Relaxed crystal structures

LiAgZnGeS4 (Pc), relaxed in HSE06:
{"group": "Pn", "cell": {"a": 7.961, "b": 6.592, "c": 6.382, "beta": 90.17}, "sites": [["Ge", "2a", 0, 0.8173, 0], ["Ag", "2a", 0.4984, 0.8434, 0.0022], ["Zn", "2a", 0.2482, 0.3198, 0.0014], ["Li", "2a", 0.7533, 0.3267, 0.0013], ["S", "2a", 0.9967, 0.7958, 0.3483], ["S", "2a", 0.2707, 0.3281, 0.3708], ["S", "2a", 0.7272, 0.3408, 0.3819], ["S", "2a", 0.5051, 0.8587, 0.4022]]}

Ag2BeGeS4 (Pc), relaxed in HSE06:
{"group": "Pn", "cell": {"a": 7.918, "b": 6.405, "c": 6.308, "beta": 89.72}, "sites": [["Ge", "2a", 0, 0.8146, 0], ["Ag", "2a", 0.498, 0.8352, 0.0084], ["Be", "2a", 0.2482, 0.312, -0.0012], ["Ag", "2a", 0.7483, 0.3329, 0.005], ["S", "2a", 0.9701, 0.7955, 0.3528], ["S", "2a", 0.271, 0.3016, 0.3366], ["S", "2a", 0.7282, 0.3684, 0.4055], ["S", "2a", 0.5283, 0.8497, 0.4083]]}

LiAgBeGeS4 (Pc), relaxed in HSE06:
{"group": "Pn", "cell": {"a": 7.854, "b": 12.674, "c": 6.199, "beta": 89.76}, "sites": [["Ge", "2a", -0.0047, 0.412, -0.0003], ["Ge", "2a", 0, 0.9051, 0], ["Be", "2a", 0.2444, 0.1608, -0.0018], ["Be", "2a", 0.246, 0.6543, -0.0012], ["Li", "2a", 0.4879, 0.4177, -0.0006], ["Li", "2a", 0.7459, 0.6633, -0.0037], ["Ag", "2a", 0.507, 0.9177, 0.0027], ["Ag", "2a", 0.7483, 0.1705, 0.0023], ["S", "2a", 0.9738, 0.4023, 0.3598], ["S", "2a", 0.9676, 0.896, 0.3569], ["S", "2a", 0.2727, 0.1627, 0.3401], ["S", "2a", 0.2586, 0.6434, 0.3428], ["S", "2a", 0.7332, 0.1843, 0.4087], ["S", "2a", 0.7225, 0.6796, 0.3912], ["S", "2a", 0.5212, 0.4203, 0.396], ["S", "2a", 0.525, 0.9252, 0.4086]]}

Li2Ag4Be3Ge3S12 (Pc), relaxed in HSE06:
{"group": "Pn", "cell": {"a": 7.876, "b": 19.068, "c": 6.238, "beta": 89.74}, "sites": [["Ge", "2a", -0.0002, 0.2718, 0], ["Ge", "2a", -0.0003, 0.607, 0.002], ["Ge", "2a", 0, 0.9379, 0], ["Be", "2a", 0.2469, 0.1063, -0.0021], ["Be", "2a", 0.2476, 0.4373, 0.0018], ["Be", "2a", 0.2482, 0.7705, -0.0011], ["Li", "2a", 0.4936, 0.2767, 0.0008], ["Li", "2a", 0.7541, 0.7767, -0.003], ["Ag", "2a", 0.4965, 0.6153, 0.0094], ["Ag", "2a", 0.5068, 0.9441, 0.0044], ["Ag", "2a", 0.7478, 0.1133, 0.0033], ["Ag", "2a", 0.739, 0.4438, 0.0067], ["S", "2a", 0.9793, 0.2605, 0.3565], ["S", "2a", 0.9662, 0.605, 0.359], ["S", "2a", 0.9691, 0.9319, 0.3558], ["S", "2a", 0.2742, 0.1074, 0.3395], ["S", "2a", 0.2695, 0.4338, 0.3419], ["S", "2a", 0.2632, 0.7633, 0.3408], ["S", "2a", 0.7314, 0.1222, 0.4081], ["S", "2a", 0.7292, 0.4551, 0.4106], ["S", "2a", 0.7276, 0.7878, 0.3898], ["S", "2a", 0.527, 0.2818, 0.3949], ["S", "2a", 0.5245, 0.6151, 0.4133], ["S", "2a", 0.5259, 0.9494, 0.4085]]}

Li2Ag4Be3Ge3S12 (Pc), relaxed in HSE06:
{"group": "Pn", "cell": {"a": 7.881, "b": 6.371, "c": 18.668, "beta": 89.71}, "sites": [["Ge", "2a", 0, 0.822, 0], ["Ge", "2a", 0, 0.813, 0.3336], ["Ge", "2a", -0.0008, 0.8107, 0.6632], ["Be", "2a", 0.2473, 0.319, -0.0011], ["Be", "2a", 0.2501, 0.3107, 0.3335], ["Be", "2a", 0.2488, 0.3083, 0.6637], ["Li", "2a", 0.4991, 0.8443, -0.0036], ["Li", "2a", 0.7477, 0.3417, -0.0041], ["Ag", "2a", 0.4979, 0.8331, 0.3356], ["Ag", "2a", 0.7487, 0.3297, 0.3348], ["Ag", "2a", 0.4846, 0.8239, 0.6681], ["Ag", "2a", 0.7614, 0.3225, 0.6662], ["S", "2a", 0.9749, 0.799, 0.1187], ["S", "2a", 0.9739, 0.7945, 0.4529], ["S", "2a", 0.972, 0.7976, 0.7825], ["S", "2a", 0.2649, 0.305, 0.1122], ["S", "2a", 0.2688, 0.3032, 0.4477], ["S", "2a", 0.2703, 0.3041, 0.778], ["S", "2a", 0.7231, 0.3767, 0.1272], ["S", "2a", 0.733, 0.356, 0.4693], ["S", "2a", 0.7284, 0.3703, 0.8009], ["S", "2a", 0.534, 0.8577, 0.1276], ["S", "2a", 0.5213, 0.8388, 0.47], ["S", "2a", 0.5296, 0.8507, 0.8024]]}

Li2Ag8Be5Ge4SiS20 (I-4), relaxed in HSE06:
{"group": "I-4", "cell": {"a": 12.592, "c": 9.8}, "sites": [["Li", "2a", 0, 0, 0], ["Si", "2b", 0, 0, 0.5], ["Be", "2c", 0, 0.5, 0.25], ["Li", "2d", 0, 0.5, 0.75], ["Ag", "8g", 0.4052, 0.7999, 0.0046], ["Ge", "8g", 0.4011, 0.7989, 0.4989], ["Be", "8g", 0.4006, 0.2999, 0.2506], ["Ag", "8g", 0.4019, 0.3038, 0.7507], ["S", "8g", 0.166, 0.0325, 0.1246], ["S", "8g", 0.5732, 0.842, 0.1399], ["S", "8g", 0.9699, 0.6361, 0.1304], ["S", "8g", 0.3761, 0.4348, 0.1238], ["S", "8g", 0.7713, 0.2373, 0.1309]]}

LiAgBeGeS4 (I-4), relaxed in HSE06:
{"group": "I-4", "cell": {"a": 5.6, "c": 9.734}, "sites": [["Ag", "2a", 0, 0, 0], ["Ge", "2b", 0, 0, 0.5], ["Li", "2c", 0, 0.5, 0.25], ["Be", "2d", 0, 0.5, 0.75], ["S", "8g", 0.2987, 0.2506, 0.1355]]}

Li2Ag8Be5Ge4SiS20 (C2), relaxed in HSE06:
{"group": "I2", "cell": {"a": 12.611, "b": 9.776, "c": 12.608, "beta": 90.06}, "sites": [["Ag", "2a", 0, 0, 0], ["Si", "2a", 0, 0.511, 0], ["Be", "2b", 0.5, 0.2557, 0], ["Ag", "2b", 0.5, 0.7552, 0], ["Ag", "4c", 0.803, 0.0087, 0.3943], ["Ag", "4c", 0.6004, 0.0101, 0.7941], ["Ge", "4c", 0.7997, 0.508, 0.3994], ["Ge", "4c", 0.5988, 0.5051, 0.7987], ["Be", "4c", 0.3018, 0.2555, 0.4031], ["Be", "4c", 0.6004, 0.7607, 0.3013], ["Ag", "4c", 0.3017, 0.761, 0.4003], ["Li", "4c", 0.5992, 0.2536, 0.2998], ["S", "4c", 0.034, 0.1374, 0.1699], ["S", "4c", 0.8288, 0.8696, 0.0435], ["S", "4c", 0.8353, 0.1339, 0.5712], ["S", "4c", 0.43, 0.8785, 0.835], ["S", "4c", 0.6368, 0.1368, 0.9695], ["S", "4c", 0.0295, 0.8688, 0.6404], ["S", "4c", 0.4416, 0.1406, 0.3761], ["S", "4c", 0.6245, 0.8862, 0.4376], ["S", "4c", 0.2403, 0.1472, 0.7724], ["S", "4c", 0.2281, 0.876, 0.2324]]}
